Relaxed structures: amorphous As39Sb16Ge8Te37

A learned potential made each cell by melting and quenching, and DFT then relaxed it at 0 K.

A cell of the glass, with its volume free (As38Ge8Sb16Te36), relaxed in r2SCAN+rVV10:
98
Lattice="14.3888 0 0 0 14.3888 0 0 0 14.3888" pbc="T T T"
Te 14.122 12.645 0.139
Te 7.552 10.907 0.178
Te 0.529 8.411 0.54
As 8.533 3.274 0.825
Te 8.816 7.125 0.949
Te 2.348 2.083 1.035
Sb 11.947 8.294 1.004
As 7.281 14.377 1.222
Sb 2.839 4.839 1.428
Sb 5.894 7.194 1.364
Te 12.487 0.862 1.712
As 5.489 4.603 1.828
As 6.111 12.265 1.872
Te 13.753 4.815 2.029
As 2.732 7.993 2.026
As 11.08 10.603 2.012
Ge 0.115 2.386 2.422
As 9.395 13.619 2.375
Te 3.94 10.267 2.604
As 6.991 1.665 2.998
Sb 10.767 2.83 3.05
As 0.722 10.897 3.081
Te 1.447 13.395 3.199
As 9.158 9.741 3.294
Ge 7.961 11.901 3.451
Ge 12.702 11.015 3.812
Te 11.897 7.306 4.03
As 9.096 0.892 4.15
As 1.724 7.475 4.226
Te 4.643 1.277 4.376
Te 11.839 13.432 4.521
As 0.298 1.704 4.826
Te 8.338 4.186 4.771
Sb 14.192 5.543 4.999
Te 4.077 6.588 4.962
Te 7.703 6.932 4.981
Sb 3.66 12.876 4.998
Sb 5.358 9.313 5.235
As 1.062 9.639 5.291
Te 2.019 3.583 5.391
Te 12.356 2.942 5.47
As 12.178 9.375 5.643
As 9.773 9.846 5.703
Te 6.707 12.042 5.733
As 5.621 2.75 6.512
As 3.127 10.227 6.519
Te 10.043 12.344 6.471
Ge 9.252 3.94 7.212
Te 2.306 14.176 7.2
As 11.19 5.479 7.389
Ge 7.661 7.017 7.622
Te 0.152 7.148 7.588
Te 13.177 12.238 7.619
Sb 6.812 0.664 7.769
Te 9.556 1.432 7.816
Sb 2.921 7.807 7.893
As 3.785 2.518 8.258
Te 6.055 8.861 8.326
As 1.321 11.947 8.252
As 10 7.431 8.419
Te 13.646 1.299 8.546
Te 7.133 4.66 8.572
As 14.243 3.913 8.968
Sb 9.605 10.459 9.258
Te 4.984 12.124 9.316
Te 3.672 4.946 9.501
As 11.899 4.465 9.562
Sb 12.505 10.429 9.799
As 5.631 1.86 9.866
Te 1.979 8.811 10.414
Sb 1.586 0.618 10.465
As 12.368 6.665 10.595
Te 9.201 12.97 10.592
As 1.028 12.408 10.686
As 9.82 6.61 10.758
As 4.528 14.272 10.805
Sb 12.125 1.245 11.044
Ge 3.126 11.098 10.966
As 11.782 12.907 11.117
Ge 0.395 3.65 11.437
Te 8.27 2.211 11.488
Te 8.994 8.939 11.618
As 2.901 3.779 11.727
Sb 7.086 4.758 12.285
As 6.295 11.468 12.346
As 14.351 1.439 12.498
Te 13.267 5.412 12.744
As 12.406 9.72 12.82
As 5.917 13.913 12.848
Te 5.155 7.343 13.016
Sb 2.577 6.085 13.123
Ge 0.486 10.472 13.07
As 4.029 10.798 13.253
Te 9.915 1.594 13.686
As 9.338 5.116 13.728
Sb 11.481 12.094 13.677
Te 3.638 13.279 14.092
As 6.192 3.209 14.292

A cell of the glass, with its volume free (As40Ge8Sb16Te38), relaxed in r2SCAN+rVV10:
102
Lattice="14.6811 0 0 0 14.6811 0 0 0 14.6811" pbc="T T T"
Te 13.66 1.841 0.425
Te 0.285 5.202 0.41
Sb 5.9 1.593 0.512
As 4.873 13.719 0.54
As 11.03 5.286 0.694
As 9.534 9.412 0.727
Te 9.999 14.13 0.652
As 3.675 7.425 0.777
As 6.997 5.425 0.993
As 1.703 8.931 0.996
As 2.793 11.197 1.056
Te 3.64 2.918 1.493
Sb 11.762 8.21 1.765
Te 13.45 10.515 1.885
Te 8.027 3.252 2.091
Te 6.679 12.687 2.154
Te 1.079 12.648 2.478
Sb 11.466 1.336 2.925
As 7.568 6.815 3.075
Te 5.518 8.669 3.074
Te 9.013 10.325 3.171
Sb 14.58 6.648 3.325
As 1.271 8.994 3.441
Te 2.397 5.34 3.831
Sb 4.542 11.642 3.755
As 11.297 12.483 3.934
Te 3.217 14.309 3.867
Te 9.879 4.944 3.951
Te 12.581 3.615 4.228
Ge 3.307 7.775 4.214
As 10.972 8.924 4.297
Te 13.235 14.31 4.339
Te 0.595 2.412 4.381
Te 9.14 0.669 4.471
As 12.804 10.619 4.494
As 6.337 5.377 4.825
Te 5.608 0.951 5.279
As 8.215 3.897 5.715
Te 13.532 6.813 6.027
As 8.112 8.371 6.126
Te 6.2 11.548 6.063
Sb 9.934 12.913 6.223
Te 2.189 10.66 6.289
Sb 4.178 3.564 6.607
Ge 4.122 7.788 6.555
Sb 11.35 0.689 6.778
Sb 2.316 13.554 6.754
As 0.19 2.829 6.928
As 6.36 6.793 6.859
As 10.05 6.946 6.937
Ge 5.026 13.725 6.991
Ge 0.571 5.28 7.17
As 13.805 12.543 7.275
As 2.94 5.808 7.587
As 2.321 1.863 7.708
Te 11.732 10.991 7.719
Ge 7.116 1.559 7.771
As 8.704 5.092 7.887
As 4.027 9.837 7.97
As 8.538 9.774 8.147
As 13.201 14.477 8.643
As 10.725 3.844 8.721
Te 5.79 3.684 8.887
Te 14.652 8.753 9.049
Te 9.606 1.478 9.136
As 10.232 8.195 9.126
Ge 0.281 11.37 9.119
Te 6.057 14.265 9.27
Te 14.4 5.536 9.64
Te 2.486 12.797 9.688
As 6.844 9.011 9.847
As 11.686 13.229 10.145
Te 2.5 8.686 10.17
Te 2.386 2.306 10.261
Sb 2.531 5.695 10.282
As 8.368 7.11 10.42
As 10.619 5.007 10.95
Te 7.967 11.151 10.927
Sb 0.565 14.612 11.014
Te 13.624 11.889 11.367
Te 12.024 0.579 11.865
Te 5.295 6.697 12.014
As 12.538 3.923 12.114
As 10.839 9.239 12.125
Te 8.574 3.926 12.235
Sb 4.159 10.971 12.278
Te 5.173 2.51 12.638
As 8.727 7.99 12.749
As 5.667 13.107 12.968
Te 13.14 8.262 13.104
As 9.518 12.712 13.147
Sb 2.589 6.055 13.396
As 7.421 11.46 13.53
As 1.835 11.582 13.485
Te 1.872 14.184 13.569
As 2.849 3.348 13.685
Ge 12.792 5.76 13.725
Sb 5.375 8.785 13.91
As 10.955 10.878 13.995
Sb 11.057 2.835 14.095
Ge 8.969 5.85 14.079
Sb 12.722 13.985 14.33

A cell of the glass, with its volume free (As38Ge8Sb16Te36), relaxed in r2SCAN+rVV10:
98
Lattice="14.4618 0 0 0 14.4618 0 0 0 14.4618" pbc="T T T"
As 8.863 13.608 0.049
Te 5.248 0.441 0.321
Te 1.451 8.911 0.403
Sb 3.217 11.166 0.539
Sb 13.149 5.704 0.642
Te 10.27 1.186 0.876
Te 14.118 1.841 1.015
As 5.86 5.828 1.338
Sb 13.416 9.887 1.291
Sb 9.659 11.423 1.332
As 2.896 3.508 1.388
As 6.98 11.166 1.476
Te 1.556 13.173 1.582
Ge 4.753 2.107 2.243
Te 10.942 4.872 2.239
As 3.511 5.771 2.181
Sb 6.993 13.687 2.242
Te 6.815 3.672 2.704
As 1.07 2.999 2.999
Te 14.424 6.676 3.002
Te 8.552 8.004 2.953
Te 12.677 13.561 3.042
Ge 6.997 9.987 3.624
As 10.869 8.954 3.728
As 1.877 0.784 3.805
Te 4.609 8.829 3.802
Te 4.606 12.951 3.924
As 10.293 13.285 4.093
Ge 12.41 5.594 4.279
As 4.226 1.045 4.398
As 4.216 4.794 4.444
Te 13.874 11.354 4.399
As 9.529 2.339 5.083
As 5.411 6.854 5.353
Sb 10.646 11.023 5.514
As 11.358 7.352 5.629
As 9.329 5.965 5.651
As 11.028 0.502 5.828
Te 7.765 11.254 5.754
As 7.438 1.291 5.915
As 12.629 3.721 5.908
Te 0.717 8.813 5.908
Te 1.971 4.827 6.02
Te 0.93 0.621 6.227
Sb 2.344 11.099 6.348
Te 6.178 3.507 6.692
As 10.326 3.941 6.837
As 3.772 7.397 7.178
Ge 2.05 2.615 7.537
Te 8.237 7.313 7.629
Te 4.658 9.83 7.672
Te 13.611 5.284 7.785
Te 4.415 14.176 7.836
As 13.626 9.091 8.046
As 13.417 11.58 7.954
As 10.182 14.125 8.02
Ge 4.409 2.271 8.241
As 8.19 1.109 8.251
Sb 10.23 9.147 8.438
As 13.685 0.505 8.792
As 1.306 11.704 8.762
As 6.769 13.635 8.862
As 11.422 1.449 9.239
Ge 4.825 6.366 9.211
Te 8.057 10.505 9.539
As 0.503 2.558 9.575
As 1.033 9.368 9.614
As 6.714 4.806 9.862
Sb 11.889 4.921 10.04
Te 2.895 4.876 10.244
As 12.444 11.634 10.221
As 4.896 3.183 10.549
Te 10.458 7.553 10.825
Te 4.425 8.386 10.873
As 13.791 13.664 10.908
Sb 5.824 0.082 11.203
Te 14.162 6.225 11.205
Te 2.011 1.418 11.466
Te 8.119 1.725 11.525
As 14.092 10.241 11.492
Sb 11.528 0.427 11.776
Sb 9.049 12.234 11.771
Ge 12.732 8.247 12.04
Ge 7.017 5.737 12.212
Sb 7.004 8.494 12.184
Te 12.565 3.004 12.434
Te 2.5 12.114 12.434
Te 6.301 12.056 12.444
Sb 3.508 6.633 13.073
Te 9.319 4.967 13.239
Te 9.801 9.965 13.322
Sb 0.857 3.296 13.365
As 5.285 4.685 13.643
As 0.506 13.479 13.634
Te 12.779 11.985 13.843
Sb 8.003 2.603 14.284
As 11.971 8.015 14.388
Te 5.254 8.532 14.439

A cell of the glass, with its volume free (As40Ge8Sb16Te38), relaxed in r2SCAN+rVV10:
102
Lattice="14.5599 0 0 0 14.5599 0 0 0 14.5599" pbc="T T T"
Ge 9.596 2.735 0.002
Te 9.123 7.96 0.038
Sb 4.071 13.775 0.249
Sb 1.988 4.342 0.412
Te 11.553 1.112 0.708
As 12.92 4.867 0.836
As 1.147 11.27 1.321
Te 3.33 8.112 1.545
As 0.378 6.162 1.559
As 9.775 12.438 1.608
Te 7.164 12.098 1.737
As 13.835 12.859 1.701
Sb 6.571 3.28 1.876
Te 9.265 4.479 1.889
Te 11.161 10.152 2.031
Te 3.909 1.816 2.055
Ge 5.394 6.569 2.057
Te 3.472 12.166 2.524
As 14.558 2.121 2.556
Te 7.219 8.292 2.87
As 12.132 2.191 3.046
As 0.794 14.33 2.965
Te 7.989 1.047 3.114
As 0.077 9.75 3.125
As 12.883 11.439 3.647
As 5.303 4.752 3.813
Te 11.576 6.485 3.908
Ge 0.707 5.632 3.994
Ge 3.258 8.751 4.052
As 3.768 0.578 4.317
As 11.812 14.532 4.265
Te 5.658 9.653 4.778
As 1.701 10.545 4.792
Sb 6.266 14.124 4.843
Te 0.704 3.091 4.921
As 7.176 5.567 5.194
Te 2.903 6.496 5.303
Te 14.158 14.06 5.343
As 13.735 7.007 5.369
Te 8.847 11.788 5.397
Sb 8.481 3.124 5.615
As 11.342 4.504 5.629
Sb 3.986 2.619 6.071
Sb 9.06 8.975 6.079
Te 10.687 0.831 6.461
As 13.565 4.935 6.873
As 2.663 13.439 6.853
Te 6.557 1.521 7.001
Te 0.707 9.383 6.96
Sb 11.04 12.241 7.107
As 5.801 5.433 7.243
Te 5.045 12.393 7.175
Te 11.534 9.343 7.325
As 10.213 5.796 7.443
Sb 5.06 8.022 7.572
As 2.634 1.13 7.856
As 9.03 3.808 8.272
Te 7.509 9.21 8.458
As 2.702 10.319 8.451
Te 14.14 1.899 8.576
Te 1.591 5.321 8.922
As 1.535 12.476 8.868
As 7.443 5.484 9.089
Te 12.263 5.59 9.095
As 11.704 1.415 9.528
As 12.578 13.667 9.557
Sb 0.117 7.639 9.724
Sb 4.323 0.74 9.86
Sb 10.347 12.213 9.998
Te 8.216 14.167 9.953
Sb 3.996 6.552 10.071
Te 5.72 4.064 10.537
As 2.319 9.087 10.557
Sb 4.913 11.54 10.69
Te 10.235 8.024 10.812
Te 13.003 10.232 10.79
As 2.859 13.268 10.778
Ge 0.454 1.454 11.016
Ge 7.856 2.246 11.36
Te 2.826 2.334 11.642
Te 5.933 8.362 11.653
As 0.877 10.691 11.829
As 13.771 13.964 11.757
As 6.736 13.127 11.91
As 12.042 1.289 12.002
As 13.607 3.21 11.975
Te 9.971 3.754 12.151
Sb 8.078 6.6 12.282
Ge 0.059 7.134 12.422
As 8.146 11.147 12.372
Te 2.471 6.235 12.954
As 12.593 5.921 13.174
Ge 11.337 8.054 13.208
Te 4.039 11.086 13.414
As 12.553 10.202 13.497
Te 10.022 12.596 13.525
As 0.294 9.235 13.756
Te 7.434 1.335 13.898
As 14.262 2.981 14.349
Te 5.793 5.388 14.331
Sb 6.613 10.027 14.348
Te 1.358 14.256 14.312

A cell of the glass, with its volume free (As38Ge8Sb16Te36), relaxed in r2SCAN+rVV10:
98
Lattice="14.3563 0 0 0 14.3563 0 0 0 14.3563" pbc="T T T"
As 13.138 1.029 0.258
Te 11.279 11.715 0.288
As 3.093 6.221 0.363
As 4.158 10.101 0.396
As 13.072 7.969 0.54
As 12.166 3.184 1.011
As 1.637 12.949 0.986
Sb 5.413 1.008 1.449
Te 10.984 6.59 1.416
Te 6.983 6.92 1.423
Sb 1.882 9.056 1.458
Te 8.388 13.944 1.559
Ge 12.703 10.132 1.814
Te 3.077 2.837 2.119
As 9.956 1.623 2.294
Te 8.361 3.785 2.297
Sb 0.446 0.68 2.354
As 0.61 11.164 2.465
Te 4.668 13.065 2.83
Sb 1.002 5.197 3.032
Te 7.24 10.382 3.271
Sb 4.986 4.855 3.57
Te 12.539 13.673 3.561
Te 3.493 8.87 3.942
Te 13.863 7.477 4.006
Sb 9.281 8.398 3.969
Te 13.5 3.373 4.106
Sb 8.64 12.667 4.102
Te 11.508 10.237 4.174
As 2.65 11.347 4.586
Ge 8.067 3.177 4.833
As 6.945 6.571 4.792
Te 10.06 1.483 4.929
Ge 6.168 13.747 4.917
Te 5.622 2.224 4.973
Te 2.787 5.187 5.348
Te 2.004 0.463 5.417
Te 10.754 5.815 5.485
Ge 1.55 7.855 5.737
As 6.226 8.425 6.193
As 8.397 9.681 6.204
As 8.305 5.154 6.305
Te 0.731 10.73 6.412
Te 4.765 11.782 6.391
Sb 13.351 13.635 6.351
Sb 0.605 2.884 6.617
Te 10.905 12.432 7.266
Te 12.529 1.721 7.532
Te 5.251 4.911 7.819
Sb 3.273 13.807 7.788
Ge 11.219 6.677 7.921
Ge 12.178 10.25 8.152
Te 13.646 7.593 8.268
As 8.524 0.01 8.46
As 6.241 0.903 8.475
Te 9.776 8.84 8.494
Sb 6.052 7.502 8.712
As 1.796 11.634 8.669
Te 3.303 8.27 8.823
Sb 7.527 3.385 9.097
Te 0.202 5.051 9.133
As 10.608 4.682 9.279
Te 2.175 2.276 9.392
As 8.266 12.065 9.399
As 14.192 12.929 9.464
Te 5.657 11.705 9.841
Sb 3.651 4.46 10.229
As 9.064 1.338 10.472
As 12.664 11.27 10.479
Te 8.656 5.721 10.667
As 5.44 0.428 10.793
As 13.271 2.136 10.935
As 5.725 2.931 11.082
Sb 12.513 4.718 11.195
As 14.094 9.375 11.277
Ge 3.577 8.497 11.417
Te 1.405 13.841 11.504
As 7.498 9.123 11.708
As 8.548 12.537 11.833
As 5.706 7.425 12.032
As 7.532 0.381 12.127
Sb 11.235 0.841 12.139
As 6.441 11.275 12.332
Te 1.821 6.829 12.469
As 3.222 10.709 12.501
As 12.225 8.248 12.567
As 10.674 10.147 12.635
As 0.383 2.127 13.003
As 0.893 10.316 13.237
Te 10.324 3.231 13.393
As 0.061 12.622 13.43
Te 6.327 3.793 13.481
Te 3.864 0.3 13.601
Sb 3.479 3.703 13.783
As 8.743 9.175 13.868
As 9.019 6.736 13.964
Te 14.206 4.527 14.257
Ge 4.975 7.749 14.326

A cell of the glass, with its volume free (As40Ge8Sb16Te38), relaxed in r2SCAN+rVV10:
102
Lattice="14.669 0 0 0 14.669 0 0 0 14.669" pbc="T T T"
As 11.037 7.933 0.187
As 7.779 3.188 0.251
As 0.181 6.051 0.625
As 8.447 10.28 0.908
As 5.935 10.47 0.986
As 4.107 4.793 1.058
As 4.173 8.625 1.238
As 13.665 14.497 1.185
Te 0.232 2.83 1.286
Te 6.078 0.384 1.498
Sb 3.02 2.346 1.636
As 4.06 13.374 2.056
Te 11.45 5.101 2.332
Te 12.353 12.404 2.263
Te 1.334 11.369 2.396
As 11.667 0.264 2.643
Sb 8.966 8.338 2.742
Te 0.705 7.369 2.859
Sb 9.856 2.897 3.11
As 5.547 11.687 3.114
Te 7.382 4.328 3.535
Te 3.725 5.685 3.546
As 1.041 0.033 3.632
Sb 12.835 8.566 3.59
Sb 3.513 9.917 3.605
Te 6.386 8.184 4.052
As 3.162 3.207 4.234
As 3.484 14.495 4.202
Sb 0.528 3.644 4.516
Te 9.703 10.475 4.593
As 0.524 12.481 4.632
Te 7.795 0.558 4.806
Ge 12.549 0.795 4.93
Sb 12.37 5.942 4.856
As 2.899 12.452 5.474
As 0.223 1.229 5.673
Te 11.102 2.883 5.685
Ge 7.486 9.849 5.831
As 8.014 4.664 6.026
Te 13.984 9.345 6.014
Te 11.873 13.362 6.323
As 10.338 6.972 6.39
As 8.353 13.28 6.528
Ge 7.247 2.387 6.643
Te 0.699 5.548 6.618
Te 6.136 11.885 6.796
Sb 6.057 6.377 6.863
Te 4.751 1.778 7.095
Ge 12.098 8.296 7.547
As 3.167 5.159 7.589
Te 3.373 9.175 7.689
Te 2.514 13.81 7.717
As 0.4 12.222 7.87
Te 7.741 8.399 7.972
Te 13.225 2.354 8.433
As 10.566 5.431 8.407
Te 10.929 10.375 8.611
Sb 1.51 3.281 8.702
Te 8.645 2.041 8.817
Ge 7.955 14.188 8.839
Sb 12.018 14.565 8.885
As 12.704 6.528 9.2
Ge 1.795 10.645 9.17
Sb 3.249 6.979 9.549
Te 5.765 5.497 9.574
Sb 5.367 1.934 9.845
As 14.105 13.131 9.939
As 5.787 13.927 10.036
As 9.361 6.615 10.327
Ge 12.874 11.006 10.303
Te 0.005 9.099 10.355
Te 9.617 12.98 10.455
Te 2.661 1.295 10.589
Te 0.66 5.103 10.758
Te 7.468 10.869 10.78
As 11.492 7.71 11.047
Te 2.672 12.266 11.127
Te 11.139 3.038 11.219
As 8.897 4.468 11.518
Te 5.508 8.737 11.626
As 7.032 14.56 12.089
As 14.658 0.419 12.505
Sb 2.436 3.89 12.592
Ge 4.04 10.554 12.563
Te 11.779 11.281 12.664
As 7.564 12.3 12.985
Te 5.811 3.269 13.134
As 12.082 6.406 13.087
As 14.268 7.607 13.349
As 0.132 2.759 13.362
Sb 4.873 0.583 13.578
As 9.022 8.815 13.626
As 12.489 0.047 13.654
As 9.321 4.928 13.948
As 5.3 12.118 13.948
Te 1.236 13.332 13.935
Sb 11.614 2.57 13.972
As 2.491 6.027 14.33
Te 2.352 9.68 14.349
Te 9.267 1.046 14.477
Te 7.571 6.778 14.566
Sb 13.083 9.697 14.621
